Relaxed structures: amorphous SiO2/HfO2 with an oxide layer of 75% Be and 25% Dy

Each slab has the added oxide between SiO2 below and HfO2 above. Learned potentials melted, quenched and relaxed it. DFT then relaxed only its middle, for up to 12 steps.

A slab (Be6Dy2Hf24O105Si24), relaxed in r2SCAN:
161
Lattice="10.5 0 0 0 10.5 0 0 0 29" pbc="T T F"
O 4.485 0.013 5.252
O 4.401 7.62 5.314
O 4.502 2.638 5.798
O 2.312 8.982 5.892
Si 3.951 9.093 5.85
O 3.802 5.15 5.994
Si 5.057 1.201 6.248
O 6.688 1.162 6.413
O 2.048 3.235 6.626
Si 3.596 3.694 6.642
Si 4.222 6.594 6.595
O 0.42 6.954 7.028
Si 1.615 8.083 7.101
O 8.996 0.065 7.3
O 10.227 4.294 7.251
O 5.656 6.439 7.337
O 4.698 9.013 7.314
O 8.428 6.353 7.527
O 2.917 7.122 7.51
Si 7.608 0.792 7.729
Si 0.862 3.185 7.726
O 4.47 0.941 7.766
Si 9.959 5.845 7.767
O 0.477 1.61 7.909
O 0.916 9.347 7.902
Si 10.395 0.1 8.163
O 4.059 3.789 8.19
Si 6.963 6.134 8.229
O 6.933 4.547 8.52
Si 5.059 10.08 8.462
O 8.03 2.126 8.601
O 6.671 10.283 8.628
O 1.39 3.783 9.153
Si 7.165 3.227 9.358
O 10.101 5.654 9.374
O 5.796 2.392 9.556
Si 4.37 3.139 9.622
O 7.039 7.041 9.597
O 9.926 0.076 9.735
O 4.383 9.645 9.847
O 3.274 2.071 10.142
Si 0.738 4.856 10.19
O 9.564 8.036 10.172
O 7.832 3.749 10.714
O 1.805 5.934 10.685
Si 8.093 7.483 10.767
Si 9.431 9.525 10.845
O 4.67 4.173 10.873
O 2.72 8.257 11.403
O 7.865 9.083 11.394
Si 3.948 9.331 11.392
O 0.151 4.11 11.513
Si 2.852 1.666 11.648
O 1.258 1.756 11.803
O 3.198 0.155 11.973
O 8.229 6.503 11.986
Si 2.141 6.853 11.975
O 9.096 2.002 12.081
Si 7.857 3.078 12.174
Si 0.064 2.686 12.3
Si 4.999 3.523 12.343
O 5.17 9.041 12.349
O 9.941 9.925 12.313
O 6.323 2.554 12.409
O 3.65 2.66 12.68
O 3.347 6.079 12.688
O 0.886 7.083 12.987
Be 8.375 9.335 13.119
O 8.365 4.055 13.341
O 5.299 4.617 13.494
Be 5.729 9.789 13.523
Dy 9.242 6.096 13.821
O 0.245 2.953 13.908
Dy 0.724 9.147 13.896
O 7.222 10.083 13.89
Si 4.147 5.688 14.006
O 9.109 8.306 14.134
Be 9.202 3.202 14.524
O 4.783 6.963 14.73
O 2.68 9.048 14.677
O 2.55 1.201 14.788
O 4.962 10.442 14.771
O 3.142 4.747 14.91
O 7.976 2.239 14.973
O 7.427 5.936 15.106
Si 3.377 10.35 15.229
Hf 1.898 2.961 15.381
O 9.309 4.319 15.623
Hf 6.895 0.669 15.651
Be 9.25 8.571 15.687
Hf 7.076 3.998 15.831
O 10.291 9.807 15.934
Hf 6.231 7.12 16.112
O 5.758 2.256 16.287
O 10.153 7.173 16.376
O 1.228 4.803 16.536
O 5.397 5.131 16.513
O 7.852 8.515 16.517
O 0.47 2.204 16.6
Be 1.007 6.406 16.717
O 3.242 2.97 16.944
O 3.28 10.392 16.899
Hf 3.418 5.099 17.021
O 2.399 6.895 17.182
O 8.21 0.888 17.272
O 5.862 10.366 17.404
Hf 10.25 0.515 17.544
Hf 10.059 3.925 17.506
O 7.906 3.704 17.58
O 4.825 7.733 17.565
Hf 4.494 1.451 17.762
O 7.194 6.41 17.922
Hf 8.938 7.388 18.025
Be 7.944 2.292 18.227
Hf 3.048 8.665 18.351
O 10 5.609 18.614
O 9.482 2.311 18.82
O 9.172 9.583 18.779
O 4.13 5.135 18.93
Hf 7.172 10.216 18.876
O 6.641 1.8 18.995
O 1.411 3.657 19.136
O 1.248 8.423 19.067
O 0.978 0.585 19.171
Hf 5.515 6.683 19.155
O 4.223 2.409 19.508
O 3.742 10.351 19.468
O 6.822 8.338 19.656
O 9.403 7.451 20.003
O 3.855 7.648 20.068
Hf 0.43 2.258 20.303
Hf 3.07 3.975 20.32
Hf 0.017 9.233 20.588
Hf 0.09 5.803 20.69
Hf 5.798 2.286 20.838
O 6.465 5.977 20.781
O 6.646 0.18 20.869
O 2.102 5.55 21.013
Hf 3.005 0.459 21.248
O 10.195 3.884 21.295
Hf 7.867 7.502 21.33
O 10.153 0.716 21.391
O 2.253 2.387 21.421
O 4.887 4.011 21.523
O 7.675 2.591 21.586
O 1.72 9.514 21.552
O 0.633 7.425 21.8
Hf 2.724 7.583 21.803
O 8.809 9.182 21.947
O 8.931 5.924 22.036
O 4.721 1.202 22.072
Hf 8.443 0.84 22.506
Hf 5.529 5.724 22.546
O 3.841 9.316 22.504
Hf 5.761 9.767 22.485
Hf 8.567 3.967 22.721
O 6.326 7.795 22.656
O 3.774 6.456 23.048
O 6.913 4.726 23.52
O 9.166 2.311 23.625
O 7.001 0.148 23.676

A slab (Be6Dy2Hf24O105Si24), relaxed in r2SCAN:
161
Lattice="10.5 0 0 0 10.5 0 0 0 28" pbc="T T F"
O 0.985 2.749 5.229
O 1.237 5.369 5.355
O 4.037 5.784 5.427
O 2.121 0.061 5.603
O 10.129 0.573 5.604
O 2.299 7.861 5.581
O 9.185 4.072 5.811
Si 1.067 1.28 5.938
Si 0.334 4.105 5.926
O 6.572 4.59 5.915
Si 2.515 6.272 5.904
O 8.583 8.67 5.908
O 7.373 2.01 5.991
O 6.233 7.219 5.975
Si 5.492 5.781 6.241
Si 7.741 3.559 6.442
O 6.373 9.893 6.448
Si 1.964 9.177 6.478
Si 9.562 9.841 6.516
Si 7.108 8.425 6.607
Si 7.122 0.737 7.006
O 0.416 9.106 7.028
O 8.574 0.166 7.533
O 1.441 1.63 7.507
O 0.587 4.054 7.527
O 2.531 6.176 7.521
O 5.068 5.57 7.801
O 2.905 9.26 7.804
O 7.752 3.458 8.098
O 3.155 3.699 8.071
Si 1.657 3.068 8.243
O 7.347 8.009 8.167
O 6.284 1.317 8.262
Si 3.575 5.255 8.355
Si 6.918 2.532 9.126
O 3.849 0.86 9.343
Si 3.154 9.85 9.328
Si 7.661 8.14 9.742
O 1.236 2.943 9.773
O 5.553 2.992 9.867
O 3.278 5.621 9.892
O 7.274 9.647 10.147
O 7.868 1.813 10.238
O 9.226 7.921 10.193
O 4.065 8.848 10.161
O 1.738 10.145 10.175
Si 4.648 1.744 10.442
O 6.745 7.083 10.542
O 1.221 7.219 10.662
Si 7.274 0.503 11
Si 2.44 6.243 11.121
O 5.665 0.744 11.312
Si 10.36 7.779 11.328
O 3.622 2.399 11.484
Hf 1.815 2.983 11.614
Si 1.545 10.198 11.793
O 1.652 5.015 11.858
O 5.361 5.14 11.861
Si 6.589 6.135 11.876
O 7.973 5.265 12.004
O 0.295 9.145 12.148
O 3.448 6.861 12.227
Dy 4.675 8.809 12.215
O 8.097 0.204 12.327
O 1.149 1.205 12.386
O 9.826 6.905 12.631
O 2.857 9.832 12.61
Be 4.442 5.784 12.869
O 6.257 7.258 13.06
Si 9.065 5.495 13.154
O 10.107 4.248 13.414
Be 1.197 4.862 13.503
O 2.036 3.446 13.671
Si 8.12 0.682 13.884
O 8.438 2.237 14.043
Be 9.765 2.885 14.299
O 1.225 6.207 14.28
O 6.552 0.442 14.354
O 5.135 2.866 14.383
O 4.684 5.706 14.402
Hf 2.094 1.639 14.512
O 8.345 5.851 14.535
Be 5.507 7.144 14.589
Dy 0.137 8.211 14.646
O 4.483 8.367 14.585
O 9.201 10.211 14.607
O 3.982 0.613 14.871
O 1.371 10.188 14.905
Si 5.421 1.412 14.988
O 0.23 1.967 15.166
Be 2.132 6.475 15.429
Be 10.354 0.408 15.458
Hf 4.494 4.233 15.695
Hf 3.292 9.345 15.773
O 1.954 7.893 16.022
O 2.961 2.684 16.09
O 6.328 7.127 16.13
O 2.894 5.473 16.289
O 9.333 7.626 16.422
Hf 8.061 5.817 16.468
O 5.829 1.654 16.57
O 6.332 4.496 16.579
O 9.81 4.884 16.644
O 10.16 10.329 16.98
O 2.403 0.219 17.293
O 4.837 9.358 17.319
Hf 5.977 7.78 17.907
Hf 2.743 2.253 17.988
Si 0.949 10.445 18.003
Hf 6.048 0.387 18.122
O 4.185 3.997 18.055
Hf 9.309 8.59 18.105
O 7.407 9.405 18.085
Hf 2.707 5.574 18.235
O 1.519 3.846 18.314
Hf 6.337 3.519 18.387
O 8.054 4.378 18.447
Hf 10.145 4.554 18.484
O 7.863 6.981 18.551
O 0.883 1.422 18.731
O 7.4 1.782 18.697
O 0.767 6.282 18.689
O 4.35 6.789 18.678
O 4.473 1.528 18.797
O 0.685 9.07 18.782
O 2.57 0.126 20.361
O 6.079 0.13 20.359
O 9.58 0.129 20.355
O 2.567 5.378 20.363
O 6.077 5.383 20.359
O 9.574 5.382 20.366
O 6.082 7.906 20.55
O 2.572 2.65 20.561
O 6.075 2.654 20.551
O 9.573 2.657 20.553
O 2.582 7.903 20.558
O 9.585 7.904 20.558
Hf 0.821 1.536 20.844
Hf 4.325 1.539 20.846
Hf 7.826 1.538 20.84
Hf 4.331 6.79 20.845
Hf 7.831 6.789 20.846
Hf 0.831 6.787 20.851
Hf 2.573 4.122 21.946
Hf 6.076 4.123 21.94
Hf 9.573 4.122 21.946
Hf 2.583 9.372 21.947
Hf 6.084 9.372 21.941
Hf 9.584 9.375 21.942
O 0.826 0.161 22.316
O 4.328 0.163 22.315
O 7.835 0.163 22.31
O 0.825 5.411 22.323
O 4.324 5.413 22.312
O 7.822 5.415 22.318
O 0.819 2.97 22.373
O 4.327 2.974 22.371
O 7.823 2.973 22.369
O 0.836 8.219 22.378
O 4.337 8.222 22.373
O 7.831 8.222 22.371

A slab (Be6Dy2Hf24O105Si24), relaxed in r2SCAN:
161
Lattice="10.5 0 0 0 10.5 0 0 0 28" pbc="T T F"
O 5.09 1.649 5.268
O 2.459 2.173 5.283
O 3.092 10.142 5.25
O 7.808 2.2 5.533
O 2.63 7.328 5.557
Si 3.602 1.123 5.753
O 10.441 2.784 5.848
O 6.095 4.151 5.794
O 2.141 4.635 5.941
O 9.418 0.23 6.011
Si 6.279 2.517 5.984
O 0.182 6.115 6.003
Si 3.26 8.761 6.1
Si 1.507 3.139 6.18
Si 9.194 1.832 6.309
Si 1.749 6.162 6.333
O 4.846 8.746 6.324
O 8.343 5.433 6.44
O 9.32 8.074 6.567
O 6.265 6.781 6.74
Si 6.777 5.261 6.785
Si 9.443 6.507 6.939
O 7.219 9.412 6.863
Si 8.832 9.543 6.964
Si 6.088 8.315 7.23
O 3.617 1.126 7.384
O 6.202 2.205 7.583
O 2.619 8.9 7.578
O 1.699 2.822 7.775
O 8.988 1.961 7.934
O 1.749 6.509 7.941
O 6.53 4.688 8.284
Si 3.077 2.262 8.411
O 4.138 3.494 8.511
O 9.324 9.931 8.462
O 9.465 6.393 8.571
Si 5.746 3.326 8.661
Si 2.61 7.685 8.653
O 5.972 8.357 8.863
O 3.969 6.852 8.966
O 0.297 1.51 9.542
Si 9.209 1.519 9.463
Be 8.815 9.465 9.825
O 2.784 1.743 9.929
Si 5.069 7.631 9.95
O 1.901 8.085 10.073
O 6.249 3.08 10.184
Si 9.305 6.266 10.174
O 8.435 0.375 10.394
O 8.786 2.833 10.366
O 8.032 5.311 10.521
O 8.641 7.872 10.571
Si 1.341 1.706 10.716
O 4.225 8.737 10.782
Si 7.606 3.802 10.858
O 0.07 5.707 10.981
O 6.098 6.973 11
Si 2.857 8.108 11.409
O 1.028 0.365 11.575
O 1.119 3.049 11.643
Be 0.942 4.677 11.723
Si 7.293 7.866 11.7
O 3.206 6.622 11.934
O 6.847 9.366 11.962
Dy 7.065 0.982 12.151
O 7.286 3.543 12.401
O 2.408 8.992 12.647
O 7.821 7.131 13.015
Si 1.725 10.411 12.966
O 1.803 4.861 13.091
O 2.587 1.198 13.342
Si 3.21 5.746 13.334
O 4.479 4.723 13.378
O 8.435 1.56 13.654
Be 7.89 3.012 13.668
O 5.565 1.55 13.812
Hf 1.642 2.892 13.866
O 0.691 10.172 14.152
Hf 5.249 3.391 14.649
O 3.138 6.631 14.635
Si 8.117 7.633 14.552
O 9.707 8.089 14.604
O 0.029 2.709 14.885
O 7.336 9.015 14.926
O 3.166 3.064 15.095
O 7.373 3.333 15.074
Dy 5.521 10.272 15.155
Si 10.426 9.355 15.288
O 3.623 9.238 15.35
O 7.868 6.394 15.515
Be 3.325 7.734 15.615
Hf 8.794 1.952 15.745
O 9.408 10.443 15.975
O 0.921 8.866 16.497
O 5.04 3.891 16.57
O 7.013 0.809 16.66
O 4.329 0.985 16.729
Be 8.599 6.319 16.839
O 1.763 1.106 16.982
O 6.053 8.449 16.995
Hf 3.016 2.806 17.171
O 2.068 4.659 17.184
O 3.179 7.623 17.202
Hf 2.909 9.888 17.153
Hf 7.828 9.447 17.264
O 8.983 7.733 17.446
O 9.649 2.403 17.545
O 9.363 5.2 17.503
Be 2.7 6.104 17.811
Hf 0.393 4.5 18.336
Hf 0.279 1.026 18.406
Hf 5.619 1.096 18.398
Hf 5.599 4.467 18.45
Hf 0.18 8.223 18.39
O 4.071 5.848 18.546
Hf 5.016 7.741 18.484
O 9.513 9.918 18.543
O 4.264 9.736 18.607
O 4.229 2.739 18.719
O 6.584 6.25 18.838
O 1.293 6.397 18.787
O 1.448 2.747 18.884
O 6.769 2.777 18.878
O 1.548 9.741 18.855
O 6.861 9.975 18.944
O 0.316 1.044 20.521
O 5.565 1.039 20.533
O 0.311 4.539 20.522
O 5.561 4.534 20.535
O 0.313 8.041 20.523
O 5.562 8.03 20.535
O 2.845 1.038 20.717
O 8.094 1.037 20.727
O 2.841 4.543 20.719
O 8.088 4.534 20.735
O 2.843 8.041 20.719
O 8.091 8.036 20.73
Hf 1.728 2.79 21.001
Hf 6.977 2.784 21.022
Hf 1.727 6.291 21.003
Hf 6.977 6.285 21.021
Hf 1.728 9.791 21.003
Hf 6.98 9.786 21.017
Hf 4.311 1.037 22.114
Hf 9.569 1.038 22.112
Hf 4.31 4.538 22.116
Hf 9.569 4.535 22.114
Hf 4.31 8.037 22.116
Hf 9.567 8.037 22.113
O 0.364 2.79 22.479
O 3.164 2.789 22.53
O 5.607 2.784 22.494
O 8.421 2.784 22.547
O 0.363 6.288 22.48
O 3.164 6.291 22.535
O 5.607 6.282 22.494
O 8.422 6.288 22.543
O 0.362 9.792 22.478
O 3.163 9.789 22.538
O 5.606 9.787 22.484
O 8.421 9.788 22.543

A slab (Be6Dy2Hf24O105Si24), relaxed in r2SCAN:
161
Lattice="10.5 0 0 0 10.5 0 0 0 28" pbc="T T F"
O 4.387 8.602 5.31
O 2.157 7.042 5.45
O 7.006 9.18 5.475
O 1.742 9.541 5.528
O 4.971 0.527 5.72
O 9.665 8.575 5.737
Si 2.89 8.423 5.885
Si 5.517 9.542 6.027
O 10.315 5.756 6.13
O 5.868 2.868 6.164
O 2.182 4.626 6.189
O 7.888 6.806 6.233
O 10.125 0.453 6.257
O 8.047 4.34 6.334
Si 8.16 8.385 6.309
Si 0.329 9.527 6.347
Si 1.388 6 6.427
O 3.144 2.26 6.473
Si 4.702 1.822 6.631
O 0.4 2.81 6.648
Si 8.85 5.644 6.798
Si 1.938 3.24 6.952
Si 7.188 3.207 7.056
Si 9.874 1.693 7.229
O 8.286 2.009 7.212
O 3.113 8.473 7.502
O 5.635 9.435 7.64
O 8.072 8.752 7.903
O 0.643 9.047 7.885
O 1.496 6.551 7.959
O 4.987 1.571 8.224
O 8.966 5.626 8.422
Si 1.843 8.073 8.426
O 1.97 3.516 8.537
O 6.578 3.609 8.526
O 10.328 1.296 8.714
Si 6.776 9.222 8.767
O 7.051 0.397 9.167
Si 6.23 1.855 9.217
O 1.927 0.32 9.723
Si 9.493 5.428 9.905
O 2.363 8.307 9.941
Si 0.525 1 10.075
Si 1.573 3.745 10.099
O 0.513 4.96 10.086
O 6.467 8.504 10.156
O 9.37 6.874 10.621
O 5.773 2.041 10.747
Si 2.654 9.752 10.693
O 0.853 2.431 10.751
O 8.612 4.338 10.77
O 4.055 10.444 10.99
O 10.135 10.477 10.976
O 2.737 4.123 11.147
Be 4.425 1.428 11.229
Si 6.383 8.711 11.791
O 1.79 9.549 12.087
Si 9.039 7.173 12.162
O 5.008 7.982 12.303
Si 0.202 9.744 12.322
Si 8.656 4.14 12.364
O 7.55 7.687 12.356
O 6.593 10.168 12.429
O 4.128 2.377 12.514
Si 3.577 3.953 12.557
O 4.651 5.141 12.647
O 10.062 8.299 12.702
O 9.765 3.05 12.897
O 7.222 3.741 12.988
O 9.207 5.664 12.952
Be 4.919 6.558 13.211
Dy 6.17 1.566 13.309
Be 3.989 8.583 13.328
O 10.341 0.307 13.471
O 3.789 9.982 13.812
Si 9.864 1.752 13.983
O 2.662 4.159 13.962
O 3.799 7.359 14.248
O 6.056 6.513 14.387
O 8.388 1.599 14.681
Dy 0.268 4.705 14.723
Hf 6.796 4.705 14.803
Be 2.824 6.444 14.946
O 0.523 2.303 14.968
O 5.172 3.497 14.97
O 1.357 6.583 15.107
Be 3.681 4.104 15.221
O 8.689 4.148 15.181
Si 3.93 10.388 15.32
O 5.22 0.904 15.356
O 3.722 5.629 15.993
Hf 5.253 7.255 16.148
O 2.735 0.576 16.206
O 4.13 9.07 16.337
Be 0.708 7.053 16.44
O 9.871 6.132 16.48
O 7.105 6.17 16.492
Hf 8.699 2.606 16.606
O 3.253 3.288 16.646
O 6.842 3.705 16.713
O 6.817 8.686 16.682
O 0.084 3.71 16.802
O 10.408 8.501 16.795
Hf 5.312 2.362 16.884
Hf 1.47 2.155 16.985
Hf 8.556 7.588 17.114
O 10.044 1.14 17.199
O 7.188 1.32 17.308
O 1.599 6.13 17.804
Hf 3.276 4.973 18.034
O 5.057 6.211 18
O 4.851 0.853 18.144
Hf 10.361 5.085 18.234
Hf 0.058 9.973 18.198
Hf 3.318 9.991 18.17
Hf 6.61 10.089 18.171
Hf 6.818 5.072 18.251
O 1.701 0.831 18.458
O 8.623 3.699 18.549
O 5.112 3.681 18.595
O 8.576 9.182 18.583
O 1.659 3.648 18.67
O 8.546 6.339 18.659
O 1.705 8.829 18.683
O 5.041 8.903 18.74
O 3.354 4.832 20.311
O 6.855 4.828 20.31
O 10.353 4.831 20.309
O 3.36 10.077 20.306
O 6.855 10.08 20.308
O 10.361 10.082 20.305
O 3.357 2.303 20.497
O 6.852 2.303 20.501
O 10.354 2.306 20.503
O 3.354 7.552 20.507
O 6.859 7.55 20.498
O 10.351 7.554 20.504
Hf 1.605 3.421 20.789
Hf 5.103 3.423 20.791
Hf 8.603 3.421 20.792
Hf 1.604 8.668 20.789
Hf 5.107 8.668 20.79
Hf 8.604 8.67 20.789
Hf 3.357 0.833 21.888
Hf 6.853 0.835 21.892
Hf 10.356 0.833 21.89
Hf 3.351 6.082 21.896
Hf 6.855 6.084 21.893
Hf 10.35 6.083 21.895
O 1.608 1.979 22.313
O 5.102 1.984 22.319
O 8.602 1.983 22.319
O 1.602 4.787 22.265
O 5.101 4.79 22.266
O 8.602 4.79 22.265
O 1.598 7.229 22.319
O 5.107 7.232 22.317
O 8.6 7.235 22.324
O 1.609 10.037 22.26
O 5.108 10.04 22.263
O 8.608 10.043 22.257

A slab (Be6Dy2Hf24O105Si24), relaxed in r2SCAN:
161
Lattice="10.5 0 0 0 10.5 0 0 0 28" pbc="T T F"
O 1.002 2.716 5.239
O 2.104 0.169 5.302
O 2.278 7.878 5.261
O 9.487 4.816 5.357
O 1.642 5.239 5.368
O 3.65 2.209 5.505
O 10.461 9.365 5.564
Si 0.465 4.179 5.782
Si 1.547 9.244 5.843
Si 2.14 1.703 5.854
O 4.192 6.049 5.947
O 9.032 7.354 5.947
O 7.857 9.764 5.91
O 6.905 5.936 6.005
Si 2.596 6.413 5.966
O 5.622 3.816 6.104
Si 8.516 5.862 6.218
O 6.033 1.217 6.276
Si 9.152 8.893 6.376
Si 4.952 2.414 6.452
Si 5.515 5.344 6.619
Si 6.982 0.121 6.979
O 0.287 3.91 7.372
O 1.738 9.137 7.447
O 2.01 1.713 7.49
O 2.138 6.531 7.521
O 8.753 5.523 7.782
O 6.092 9.52 7.808
O 8.085 0.843 7.962
O 4.447 2.524 8.003
O 9.304 9.105 8.011
O 5.449 5.414 8.255
Si 2.284 7.912 8.344
O 3.814 0.083 8.37
Si 3.244 1.565 8.533
Si 9.769 4.477 8.472
O 3.886 8.082 8.592
Si 4.805 9.402 8.779
Si 8.945 10.36 8.976
O 8.937 3.285 9.251
O 1.338 7.857 9.636
O 10.283 5.415 9.69
Si 6.172 5.515 9.73
O 10.294 0.349 9.796
O 7.634 6.312 9.943
O 2.87 1.985 10.021
O 6.503 3.958 10.13
O 7.917 10.003 10.175
O 5.143 9.562 10.338
Si 7.945 3.374 10.568
Si 9.044 5.912 10.657
O 5.166 6.212 10.713
Si 0.8 7.743 11.141
O 7.659 1.939 11.247
O 1.841 4.06 11.338
Si 0.189 0.232 11.4
Si 2.351 2.524 11.438
O 9.771 7.199 11.358
O 8.645 4.553 11.531
Si 7.802 0.339 11.572
O 0.942 9.284 11.727
O 1.176 1.449 11.85
O 1.869 6.759 11.883
Si 5.072 9.533 11.95
Be 4.559 6.594 11.991
O 9.295 0.237 12.243
Si 2.144 5.23 12.442
O 6.565 10.138 12.371
O 3.596 2.635 12.533
O 4.525 8.078 12.461
O 3.923 10.468 12.624
O 3.778 5.324 12.702
Be 4.476 3.953 13.149
Be 3.958 1.325 13.343
O 1.346 4.909 13.771
Dy 2.665 8.655 13.88
O 5.664 3.904 14.087
O 0.714 7.695 14.151
O 7.233 1.602 14.569
O 6.133 7.302 14.613
Be 9.787 8.012 14.74
O 4.181 1.54 14.81
O 9.476 9.527 14.9
Dy 7.107 5.473 15.049
O 1.699 10.22 15.073
O 9.177 6.622 15.264
Hf 1.045 6.116 15.356
O 4.197 9.15 15.397
O 2.963 6.562 15.616
Be 0.24 10.166 15.578
Hf 5.792 2.468 15.694
Si 5.633 8.421 15.655
Hf 8.146 0.379 15.771
O 6.684 9.61 15.969
Hf 3.209 0.401 16.363
O 5.571 4.494 16.668
O 10.049 0.484 16.816
O 0.34 4.977 16.889
O 0.561 7.651 16.88
O 2 1.79 17.039
O 7.28 1.84 17.041
O 8.015 4.858 16.96
O 5.54 7.579 17.072
O 4.849 1.245 17.162
Hf 4.01 5.864 17.264
Hf 9.285 6.385 17.472
O 8.569 8.275 17.534
O 3.034 4.222 17.7
O 2.33 9.878 17.99
Hf 0.839 1.033 18.348
Be 9.112 9.532 18.252
Hf 6.242 0.992 18.612
Hf 1.36 4.614 18.583
Hf 6.652 4.674 18.552
O 2.624 6.577 18.552
Hf 1.441 8.15 18.563
Hf 6.781 8.219 18.638
O 7.797 10.153 18.687
O 7.784 6.377 18.939
O 0.297 2.865 19.043
O 5.241 6.04 18.998
O 5.743 2.899 19.13
O 0.084 6.312 19.109
O 5.332 9.7 19.092
O 10.441 9.672 19.071
O 1.304 1.062 20.727
O 6.551 1.058 20.715
O 1.307 4.56 20.734
O 6.554 4.565 20.718
O 1.304 8.055 20.727
O 6.553 8.057 20.722
O 4.025 1.05 20.916
O 9.28 1.06 20.917
O 4.03 4.553 20.924
O 9.281 4.557 20.921
O 4.028 8.051 20.922
O 9.279 8.058 20.915
Hf 5.141 2.802 21.199
Hf 10.398 2.809 21.216
Hf 5.147 6.303 21.21
Hf 10.399 6.308 21.212
Hf 5.142 9.803 21.205
Hf 10.396 9.808 21.207
Hf 2.56 1.05 22.312
Hf 7.807 1.057 22.301
Hf 2.563 4.551 22.317
Hf 7.808 4.557 22.304
Hf 2.56 8.049 22.313
Hf 7.811 8.057 22.304
O 1.268 2.802 22.691
O 3.712 2.797 22.735
O 6.516 2.81 22.667
O 8.956 2.806 22.737
O 1.268 6.309 22.689
O 3.712 6.299 22.74
O 6.518 6.308 22.683
O 8.957 6.309 22.731
O 1.269 9.807 22.679
O 3.711 9.8 22.737
O 6.516 9.813 22.673
O 8.957 9.807 22.73

A slab (Be6Dy2Hf24O105Si24), relaxed in r2SCAN:
161
Lattice="10.5 0 0 0 10.5 0 0 0 28" pbc="T T F"
O 3.56 4.599 5.181
O 1.228 3.155 5.384
O 6.222 5.467 5.435
O 5.62 2.829 5.507
O 1.014 5.761 5.534
O 0.452 0.403 5.778
Si 5.069 4.354 5.827
Si 2.032 4.522 5.833
O 8.871 6.285 5.849
O 6.392 0.08 5.892
O 6.923 8.059 5.956
O 0.21 8.219 6.039
Si 7.275 6.494 6.19
Si 0.953 1.858 6.345
Si 10.4 6.647 6.335
Si 6.131 1.59 6.459
Si 10.399 9.663 6.711
Si 7.186 9.444 6.771
O 8.786 9.761 6.881
O 2.431 1.623 6.954
O 7.603 1.926 7.018
O 10.278 2.245 7.399
O 4.848 4.446 7.434
O 2.263 4.556 7.445
O 5.017 1.381 7.612
O 8.531 4.134 7.774
O 7.056 6.276 7.782
Si 8.781 2.547 7.906
O 0.083 6.417 7.945
Si 3.51 1.493 8.146
O 0.661 9.747 8.157
O 6.623 9.384 8.306
Si 3.548 4.322 8.403
Si 7.683 5.137 8.712
O 2.282 7.216 8.921
O 3.064 0.186 8.956
O 3.448 2.837 9.051
Si 0.844 6.53 9.318
O 8.674 2.257 9.479
O 4.74 8.033 9.487
Si 1.651 10.066 9.468
O 6.487 4.352 9.553
O 3.844 5.36 9.611
Si 3.585 7.009 9.847
Si 6.104 8.913 9.763
O 1.069 5.054 9.937
O 8.542 5.727 9.985
O 0.699 0.658 10.262
O 0.115 7.477 10.375
O 7.16 7.838 10.361
O 2.185 9.146 10.707
O 6.048 10.061 10.884
Si 8.829 2.618 11.048
Si 6.262 4.226 11.184
Si 7.778 6.607 11.157
Be 3.589 5.013 11.316
O 10.196 3.382 11.438
O 3.367 6.736 11.436
Si 10.333 0.188 11.527
Si 0.781 4.61 11.488
O 8.956 1.101 11.65
O 7.429 3.168 11.651
O 4.753 3.984 11.697
O 9.648 9.255 11.659
O 6.637 5.683 11.826
O 2.321 4.23 11.979
Si 10.269 7.501 11.995
O 0.192 5.838 12.288
O 8.667 7.193 12.364
Hf 2.659 8.423 12.574
Dy 7.44 10.116 12.571
O 0.618 0.558 12.915
Be 3.239 3.498 13.094
O 0.864 8.035 13.095
O 2.88 10.003 13.76
Be 2.014 0.845 14.007
O 2.373 2.439 13.981
O 3.891 7.537 13.97
O 6.727 1.1 14.198
Si 10.117 0.613 14.302
O 9.259 1.951 14.297
O 6.508 9.092 14.296
O 3.914 4.157 14.413
O 9.154 9.815 14.351
Be 5.935 10.465 14.82
O 0.888 0.703 15.297
Si 2.656 3.531 15.296
O 7.266 4.16 15.29
Dy 5.422 5.632 15.406
Hf 7.671 2.336 15.546
Hf 8.087 8.391 15.512
Hf 3.765 8.679 15.473
O 7.484 6.56 15.642
O 4.675 0.016 15.667
O 1.741 4.798 15.735
Be 8.081 5.26 16.317
O 2.735 2.482 16.541
O 5.226 7.745 16.486
O 9.816 7.8 16.59
O 9.64 5.124 16.651
O 2.339 7.892 16.652
O 6.064 2.089 16.909
O 9.403 2.389 16.907
Hf 0.773 6.156 16.915
O 7.576 9.324 17.148
O 4.954 4.78 17.232
Hf 4.221 1.18 17.335
Hf 0.697 1.336 17.302
O 2.348 0.139 17.66
O 7.612 4.801 17.869
O 10.165 10.42 18.063
Hf 5.894 8.413 18.293
O 4.622 9.948 18.315
Hf 6.004 3.587 18.387
Hf 9.288 3.813 18.366
Hf 9.373 8.674 18.373
Hf 2.591 8.797 18.49
O 0.902 5.022 18.562
O 0.748 7.781 18.832
O 4.327 2.382 18.932
O 0.807 2.568 18.907
O 7.771 2.574 19.012
O 4.129 7.548 18.958
O 7.678 7.642 18.986
Be 1.695 3.869 19.154
O 2.434 3.634 20.571
O 5.937 3.637 20.568
O 9.428 3.64 20.572
O 2.45 8.883 20.564
O 5.944 8.886 20.564
O 9.436 8.888 20.57
O 2.439 1.108 20.76
O 5.943 1.111 20.759
O 9.441 1.11 20.762
O 2.443 6.356 20.763
O 5.943 6.358 20.766
O 9.443 6.362 20.774
Hf 4.191 2.225 21.049
Hf 0.69 2.224 21.053
Hf 7.691 2.229 21.051
Hf 0.695 7.471 21.053
Hf 4.194 7.474 21.05
Hf 7.691 7.477 21.056
Hf 2.445 10.136 22.149
Hf 5.944 10.139 22.148
Hf 2.441 4.888 22.156
Hf 5.939 4.888 22.156
Hf 9.438 4.889 22.16
Hf 9.442 10.14 22.154
O 0.684 3.592 22.526
O 4.19 3.594 22.523
O 7.684 3.596 22.529
O 0.7 8.842 22.52
O 4.198 8.845 22.522
O 7.688 8.847 22.528
O 0.692 0.783 22.579
O 4.192 0.787 22.574
O 7.694 0.79 22.576
O 0.695 6.034 22.586
O 4.189 6.037 22.582
O 7.689 6.039 22.586
